Relaxed structures: I4/mmm In(101) on Fd-3m Si(111)

4 cells of In(101) on 3 of Si(111), with [1-1-1] along [1-21]; the film is strained by +0.6% and −0.1% in the plane and −0.2% along its normal. The learned potential PET-MAD placed the film on the substrate, for up to three pairs of terminations. DFT then relaxed up to 6 Å on each side of the interface, with the rest of the substrate held and the rest of the film rigid, and the same atoms of each slab alone.

The interface (H3In20Si48), relaxed in r2SCAN+rVV10:
71
Lattice="0 6.6516 0 -5.7604 -3.3258 0 0 0 51.2" pbc="T T F"
H -3.829 0.006 6.891
H -5.749 3.332 6.891
H -1.909 3.332 6.891
Si -3.832 0.004 8.385
Si -5.752 3.33 8.385
Si -1.911 3.33 8.385
Si -5.753 1.111 9.141
Si -1.913 1.111 9.141
Si -3.833 4.437 9.141
Si -5.751 1.112 11.49
Si -1.911 1.112 11.49
Si -3.831 4.438 11.49
Si -5.751 -1.106 12.269
Si -3.831 2.22 12.269
Si -1.911 5.546 12.269
Si -1.92 -1.109 14.616
Si -3.84 2.217 14.616
Si 0 2.217 14.616
Si -3.84 0 15.4
Si 0 0 15.4
Si -1.92 3.326 15.4
Si -3.84 0 17.752
Si 0 0 17.752
Si -1.92 3.326 17.752
Si -3.84 -2.217 18.536
Si -1.92 1.109 18.536
Si 0 4.434 18.536
Si -3.84 -2.217 20.887
Si -1.92 1.109 20.887
Si 0 4.434 20.887
Si -1.92 -1.109 21.671
Si -3.84 2.217 21.671
Si 0 2.217 21.671
Si -1.92 -1.109 24.023
Si -3.84 2.217 24.023
Si 0 2.217 24.023
Si -3.84 0 24.807
Si 0 0 24.807
Si -1.92 3.326 24.807
Si -3.84 -0.018 27.157
Si -5.757 3.318 27.162
Si -1.926 3.321 27.161
Si -5.756 1.094 27.926
Si -1.925 1.1 27.925
Si -3.842 4.423 27.974
Si -5.756 1.088 30.273
Si -1.926 1.096 30.27
Si -3.84 4.412 30.355
Si -3.844 2.164 31.141
Si -0.028 2.207 31.102
Si -1.889 5.537 31.082
In -3.812 0.615 33.578
In -3.802 3.76 33.645
In -0.811 2.196 33.691
In -1.167 5.572 33.679
In -5.543 0.703 36.249
In -2.754 2.353 36.345
In -5.591 -2.597 36.364
In -2.68 -1 36.414
In -4.556 -0.866 39.069
In -1.675 0.797 39.069
In -4.556 2.46 39.069
In -1.675 4.123 39.069
In -3.606 0.808 41.69
In -0.725 2.47 41.69
In -3.606 4.133 41.69
In -0.725 5.796 41.69
In -5.533 -2.499 44.389
In -2.653 -0.837 44.389
In -5.533 0.826 44.389
In -2.653 2.489 44.389

The strained slab of I4/mmm In(101) alone (In20), relaxed in r2SCAN+rVV10:
20
Lattice="0 6.6516 0 -5.7604 -3.3258 0 0 0 24" pbc="T T F"
In -3.531 0.715 6.671
In -0.654 2.377 6.676
In -3.53 4.044 6.676
In -0.648 5.704 6.68
In -5.46 -2.63 9.352
In -2.58 -0.97 9.351
In -5.455 0.695 9.35
In -2.578 2.357 9.35
In -4.481 -0.955 11.989
In -1.601 0.708 11.989
In -4.481 2.371 11.989
In -1.601 4.034 11.989
In -3.531 0.718 14.609
In -0.651 2.381 14.609
In -3.531 4.044 14.609
In -0.651 5.707 14.609
In -5.459 -2.589 17.308
In -2.579 -0.926 17.308
In -5.459 0.737 17.308
In -2.579 2.4 17.308
